Relaxed structures: Fm-3m CaF2(110) on I-4 ZnAl2Se4(100)

6 cells of CaF2(110) on 2 of ZnAl2Se4(100), with [001] along [001]; the film is strained by +0.0% and −3.7% in the plane and +2.1% along its normal. The learned potential PET-MAD placed the film on the substrate, for up to three pairs of terminations. DFT then relaxed up to 6 Å on each side of the interface, with the rest of the substrate held and the rest of the film rigid, and the same atoms of each slab alone.

The interface (28 Al, 60 Ca, 120 F, 56 Se and 14 Zn atoms), relaxed in r2SCAN+rVV10:
278
Lattice="0 10.8518 0 -11.0858 0 0 0 0 53.76" pbc="T T F"
Se -9.623 1.282 6.762
Se -4.08 1.282 6.762
Se -6.972 4.137 6.873
Se -1.429 4.137 6.873
Al -8.346 2.65 8.105
Al -2.803 2.65 8.105
Zn -10.737 0.457 8.594
Zn -5.194 0.457 8.594
Al -5.915 4.981 8.694
Al -0.372 4.981 8.694
Se -6.951 6.881 9.65
Se -1.408 6.881 9.65
Se -9.631 9.416 9.704
Se -4.088 9.416 9.704
Se -6.991 1.47 9.801
Se -1.448 1.47 9.801
Se -9.669 3.954 9.768
Se -4.126 3.954 9.768
Al -11.075 8.152 11.132
Al -5.532 8.152 11.132
Al -8.3 10.835 11.119
Al -2.757 10.835 11.119
Zn -8.328 5.45 11.151
Zn -2.785 5.45 11.151
Se -9.712 1.414 12.449
Se -4.169 1.414 12.449
Se -6.855 3.991 12.501
Se -1.312 3.991 12.501
Se -7.003 9.417 12.536
Se -1.46 9.417 12.536
Se -9.682 6.86 12.592
Se -4.14 6.86 12.592
Zn -5.543 0 13.904
Zn 0 0 13.904
Al -8.314 2.713 13.904
Al -2.772 2.713 13.904
Al -5.543 5.426 13.904
Al 0 5.426 13.904
Se -6.946 6.86 15.216
Se -1.403 6.86 15.216
Se -9.774 3.991 15.307
Se -4.231 3.991 15.307
Se -9.626 9.417 15.272
Se -4.083 9.417 15.272
Se -6.911 1.435 15.364
Se -1.368 1.435 15.364
Al -8.314 0 16.676
Al -2.772 0 16.676
Zn -8.314 5.426 16.676
Zn -2.772 5.426 16.676
Al -5.543 8.139 16.676
Al 0 8.139 16.676
Se -9.718 1.435 17.988
Se -4.175 1.435 17.988
Se -6.855 3.991 18.044
Se -1.312 3.991 18.044
Se -9.682 6.86 18.135
Se -4.14 6.86 18.135
Se -7.003 9.417 18.079
Se -1.46 9.417 18.079
Zn -5.543 0 19.447
Zn 0 0 19.447
Al -8.314 2.713 19.447
Al -2.772 2.713 19.447
Al -5.543 5.426 19.447
Al 0 5.426 19.447
Se -6.94 6.894 20.728
Se -1.41 6.88 20.73
Se -9.638 9.401 20.796
Se -4.095 9.413 20.815
Se -6.912 1.415 20.902
Se -1.37 1.416 20.902
Se -9.767 4.014 20.855
Se -4.229 4.009 20.854
Zn -8.297 5.498 22.179
Zn -2.765 5.484 22.192
Al -5.555 8.146 22.225
Al -0.021 8.147 22.209
Al -8.332 10.823 22.209
Al -2.79 10.839 22.227
Se -9.635 1.482 23.503
Se -4.088 1.496 23.535
Se -6.974 3.988 23.564
Se -1.431 3.975 23.57
Se -7.018 9.399 23.644
Se -1.467 9.4 23.637
Se -9.689 6.889 23.701
Se -4.154 6.874 23.722
Al -10.709 4.965 24.644
Zn -5.879 0.435 24.695
Zn -0.312 0.436 24.698
Al -5.19 4.962 24.687
Al -8.311 2.694 25.207
Al -2.743 2.701 25.245
Se -1.524 1.205 26.494
Se -6.98 1.336 26.5
Se -9.713 4.103 26.486
Se -4.13 4.131 26.518
F -9.901 2.462 29.321
F -2.56 2.473 29.324
F -9.937 5.244 29.335
F -6.229 5.239 29.275
F -2.523 5.243 29.317
F -9.928 7.867 29.298
F -6.228 7.865 29.3
F -2.534 7.875 29.307
F -9.931 10.667 29.317
F -6.211 10.652 29.342
F -6.225 2.453 29.399
F -2.541 10.676 29.376
Ca -8.073 1.116 29.5
Ca -4.385 1.135 29.518
Ca -0.682 1.149 29.492
Ca -8.076 6.554 29.499
Ca -4.378 6.556 29.5
Ca -0.693 6.566 29.528
Ca -9.922 3.84 31.232
Ca -6.231 3.839 31.233
Ca -2.535 3.845 31.228
Ca -9.926 9.277 31.213
Ca -6.228 9.268 31.223
Ca -2.535 9.281 31.229
F -8.087 2.465 31.332
F -4.371 2.473 31.342
F -0.687 2.479 31.314
F -8.07 5.218 31.31
F -4.388 5.22 31.309
F -0.688 5.222 31.329
F -8.079 7.892 31.307
F -4.38 7.894 31.311
F -0.687 7.904 31.322
F -8.078 10.635 31.32
F -4.389 10.643 31.339
F -0.678 10.651 31.322
F -9.929 2.514 33.245
F -6.231 2.514 33.245
F -2.528 2.514 33.246
F -9.921 5.176 33.239
F -6.23 5.177 33.242
F -2.538 5.177 33.24
F -9.924 7.939 33.237
F -6.23 7.938 33.237
F -2.536 7.938 33.242
F -9.923 10.598 33.242
F -6.233 10.599 33.245
F -2.532 10.6 33.244
Ca -8.078 1.129 33.277
Ca -4.382 1.131 33.282
Ca -0.686 1.13 33.275
Ca -8.078 6.559 33.276
Ca -4.383 6.558 33.276
Ca -0.686 6.559 33.282
F -8.077 2.462 35.202
F -4.382 2.462 35.202
F -0.687 2.462 35.202
Ca -9.925 3.844 35.201
Ca -6.23 3.844 35.201
Ca -2.534 3.844 35.201
F -8.077 5.226 35.201
F -4.382 5.226 35.201
F -0.687 5.226 35.201
F -8.077 7.888 35.202
F -4.382 7.888 35.202
F -0.687 7.888 35.202
Ca -9.925 9.27 35.201
Ca -6.23 9.27 35.201
Ca -2.534 9.27 35.201
F -8.077 10.652 35.201
F -4.382 10.652 35.201
F -0.687 10.652 35.201
Ca -8.077 1.131 37.16
Ca -4.382 1.131 37.16
Ca -0.687 1.131 37.16
F -9.925 2.513 37.16
F -6.23 2.513 37.16
F -2.534 2.513 37.16
F -9.925 5.175 37.16
F -6.23 5.175 37.16
F -2.534 5.175 37.16
Ca -8.077 6.557 37.16
Ca -4.382 6.557 37.16
Ca -0.687 6.557 37.16
F -9.925 7.939 37.16
F -6.23 7.939 37.16
F -2.534 7.939 37.16
F -9.925 10.601 37.16
F -6.23 10.601 37.16
F -2.534 10.601 37.16
F -8.077 2.462 39.119
F -4.382 2.462 39.119
F -0.687 2.462 39.119
Ca -9.925 3.844 39.119
Ca -6.23 3.844 39.119
Ca -2.534 3.844 39.119
F -8.077 5.226 39.119
F -4.382 5.226 39.119
F -0.687 5.226 39.119
F -8.077 7.888 39.119
F -4.382 7.888 39.119
F -0.687 7.888 39.119
Ca -9.925 9.27 39.119
Ca -6.23 9.27 39.119
Ca -2.534 9.27 39.119
F -8.077 10.652 39.119
F -4.382 10.652 39.119
F -0.687 10.652 39.119
Ca -8.077 1.131 41.078
Ca -4.382 1.131 41.078
Ca -0.687 1.131 41.078
F -9.925 2.513 41.078
F -6.23 2.513 41.078
F -2.534 2.513 41.078
F -9.925 5.175 41.078
F -6.23 5.175 41.078
F -2.534 5.175 41.078
Ca -8.077 6.557 41.078
Ca -4.382 6.557 41.078
Ca -0.687 6.557 41.078
F -9.925 7.939 41.078
F -6.23 7.939 41.078
F -2.534 7.939 41.078
F -9.925 10.601 41.078
F -6.23 10.601 41.078
F -2.534 10.601 41.078
F -8.077 2.46 43.045
F -4.381 2.46 43.045
F -0.686 2.46 43.045
Ca -9.925 3.844 43.014
Ca -6.23 3.844 43.014
Ca -2.534 3.844 43.014
F -8.077 5.227 43.044
F -4.382 5.227 43.044
F -0.686 5.227 43.044
F -8.077 7.886 43.045
F -4.381 7.886 43.045
F -0.686 7.886 43.045
Ca -9.925 9.27 43.014
Ca -6.23 9.27 43.014
Ca -2.534 9.27 43.014
F -8.077 10.653 43.044
F -4.382 10.653 43.044
F -0.686 10.653 43.044
F -9.923 2.507 44.972
F -6.228 2.507 44.972
F -2.533 2.507 44.972
F -9.923 5.182 44.971
F -6.228 5.182 44.971
F -2.533 5.182 44.971
F -9.923 7.933 44.972
F -6.228 7.933 44.972
F -2.533 7.933 44.972
F -9.923 10.608 44.971
F -6.228 10.608 44.971
F -2.533 10.608 44.971
Ca -8.076 1.132 45.079
Ca -4.381 1.132 45.079
Ca -0.686 1.132 45.079
Ca -8.076 6.558 45.079
Ca -4.381 6.558 45.079
Ca -0.686 6.558 45.079
Ca -9.922 3.845 46.785
Ca -6.227 3.845 46.785
Ca -2.532 3.845 46.785
Ca -9.922 9.27 46.785
Ca -6.227 9.27 46.785
Ca -2.532 9.27 46.785
F -8.075 2.533 46.985
F -4.38 2.533 46.985
F -0.685 2.533 46.985
F -8.075 5.157 46.976
F -4.379 5.157 46.976
F -0.684 5.157 46.976
F -8.075 7.959 46.985
F -4.38 7.959 46.985
F -0.685 7.959 46.985
F -8.075 10.583 46.976
F -4.379 10.583 46.976
F -0.684 10.583 46.976

The strained slab of Fm-3m CaF2(110) alone (60 Ca and 120 F atoms), relaxed in r2SCAN+rVV10:
180
Lattice="0 10.8518 0 -11.0858 0 0 0 0 30.72" pbc="T T F"
F -9.925 2.447 6.543
F -6.23 2.447 6.543
F -2.535 2.447 6.544
F -9.926 5.24 6.541
F -6.23 5.24 6.542
F -2.535 5.24 6.541
F -9.926 7.873 6.543
F -6.23 7.873 6.543
F -2.535 7.873 6.543
F -9.926 10.666 6.541
F -6.23 10.665 6.542
F -2.535 10.666 6.541
Ca -8.078 1.13 6.722
Ca -4.383 1.13 6.722
Ca -0.687 1.13 6.722
Ca -8.078 6.556 6.722
Ca -4.383 6.556 6.722
Ca -0.687 6.556 6.722
Ca -9.926 3.843 8.435
Ca -6.231 3.843 8.436
Ca -2.535 3.843 8.437
Ca -9.926 9.268 8.436
Ca -6.231 9.269 8.436
Ca -2.535 9.268 8.435
F -8.078 2.469 8.54
F -4.383 2.469 8.54
F -0.687 2.469 8.54
F -8.078 5.217 8.539
F -4.383 5.217 8.539
F -0.688 5.216 8.539
F -8.078 7.895 8.54
F -4.383 7.895 8.539
F -0.688 7.895 8.54
F -8.078 10.643 8.539
F -4.383 10.643 8.539
F -0.688 10.642 8.539
Ca -8.079 1.131 10.495
Ca -4.384 1.13 10.495
Ca -0.689 1.13 10.495
F -9.927 2.514 10.461
F -6.231 2.513 10.461
F -2.536 2.513 10.461
F -9.927 5.173 10.46
F -6.231 5.173 10.46
F -2.536 5.172 10.46
Ca -8.079 6.556 10.495
Ca -4.384 6.556 10.495
Ca -0.689 6.556 10.495
F -9.927 7.94 10.461
F -6.231 7.939 10.461
F -2.536 7.939 10.461
F -9.927 10.599 10.46
F -6.231 10.598 10.46
F -2.536 10.598 10.46
F -8.08 2.462 12.423
F -4.385 2.462 12.423
F -0.689 2.462 12.423
Ca -9.928 3.844 12.423
Ca -6.232 3.844 12.423
Ca -2.537 3.844 12.423
F -8.08 5.225 12.423
F -4.385 5.225 12.423
F -0.689 5.225 12.423
F -8.08 7.888 12.423
F -4.385 7.888 12.423
F -0.689 7.888 12.423
Ca -9.928 9.269 12.423
Ca -6.232 9.269 12.423
Ca -2.537 9.269 12.423
F -8.08 10.651 12.423
F -4.385 10.651 12.423
F -0.689 10.651 12.423
Ca -8.08 1.131 14.382
Ca -4.385 1.131 14.382
Ca -0.69 1.131 14.382
F -9.927 2.512 14.381
F -6.232 2.512 14.381
F -2.537 2.512 14.381
F -9.927 5.175 14.382
F -6.232 5.175 14.382
F -2.537 5.175 14.382
Ca -8.08 6.556 14.382
Ca -4.385 6.556 14.382
Ca -0.69 6.556 14.382
F -9.927 7.938 14.381
F -6.232 7.938 14.381
F -2.537 7.938 14.381
F -9.927 10.601 14.382
F -6.232 10.601 14.382
F -2.537 10.601 14.382
F -8.08 2.462 16.34
F -4.385 2.462 16.34
F -0.689 2.462 16.34
Ca -9.928 3.844 16.34
Ca -6.232 3.844 16.34
Ca -2.537 3.844 16.34
F -8.08 5.225 16.34
F -4.385 5.225 16.34
F -0.689 5.225 16.34
F -8.08 7.888 16.34
F -4.385 7.888 16.34
F -0.689 7.888 16.34
Ca -9.928 9.269 16.34
Ca -6.232 9.269 16.34
Ca -2.537 9.269 16.34
F -8.08 10.651 16.34
F -4.385 10.651 16.34
F -0.689 10.651 16.34
Ca -8.08 1.131 18.299
Ca -4.385 1.131 18.299
Ca -0.69 1.131 18.299
F -9.927 2.512 18.299
F -6.232 2.512 18.299
F -2.537 2.512 18.299
F -9.927 5.175 18.299
F -6.232 5.175 18.299
F -2.537 5.175 18.299
Ca -8.08 6.556 18.299
Ca -4.385 6.556 18.299
Ca -0.69 6.556 18.299
F -9.927 7.938 18.299
F -6.232 7.938 18.299
F -2.537 7.938 18.299
F -9.927 10.601 18.299
F -6.232 10.601 18.299
F -2.537 10.601 18.299
Ca -9.928 3.843 20.235
Ca -6.232 3.843 20.235
Ca -2.537 3.843 20.235
Ca -9.928 9.269 20.235
Ca -6.232 9.269 20.235
Ca -2.537 9.269 20.235
F -8.079 2.459 20.267
F -4.384 2.459 20.267
F -0.689 2.459 20.267
F -8.079 5.226 20.266
F -4.384 5.226 20.266
F -0.689 5.226 20.266
F -8.079 7.885 20.267
F -4.384 7.885 20.267
F -0.689 7.885 20.267
F -8.079 10.652 20.266
F -4.384 10.652 20.266
F -0.689 10.652 20.266
F -9.926 2.506 22.194
F -6.231 2.506 22.194
F -2.535 2.506 22.194
F -9.926 5.181 22.192
F -6.231 5.181 22.192
F -2.535 5.181 22.192
F -9.926 7.932 22.194
F -6.231 7.932 22.194
F -2.535 7.932 22.194
F -9.926 10.607 22.192
F -6.231 10.607 22.192
F -2.535 10.607 22.192
Ca -8.079 1.131 22.3
Ca -4.383 1.131 22.3
Ca -0.688 1.131 22.3
Ca -8.079 6.557 22.3
Ca -4.383 6.557 22.3
Ca -0.688 6.557 22.3
Ca -9.925 3.844 24.006
Ca -6.23 3.844 24.006
Ca -2.534 3.844 24.006
Ca -9.925 9.27 24.006
Ca -6.23 9.27 24.006
Ca -2.534 9.27 24.006
F -8.078 2.532 24.206
F -4.383 2.532 24.206
F -0.687 2.532 24.206
F -8.077 5.156 24.198
F -4.382 5.156 24.198
F -0.687 5.156 24.198
F -8.078 7.958 24.206
F -4.383 7.958 24.206
F -0.687 7.958 24.206
F -8.077 10.582 24.198
F -4.382 10.582 24.198
F -0.687 10.582 24.198
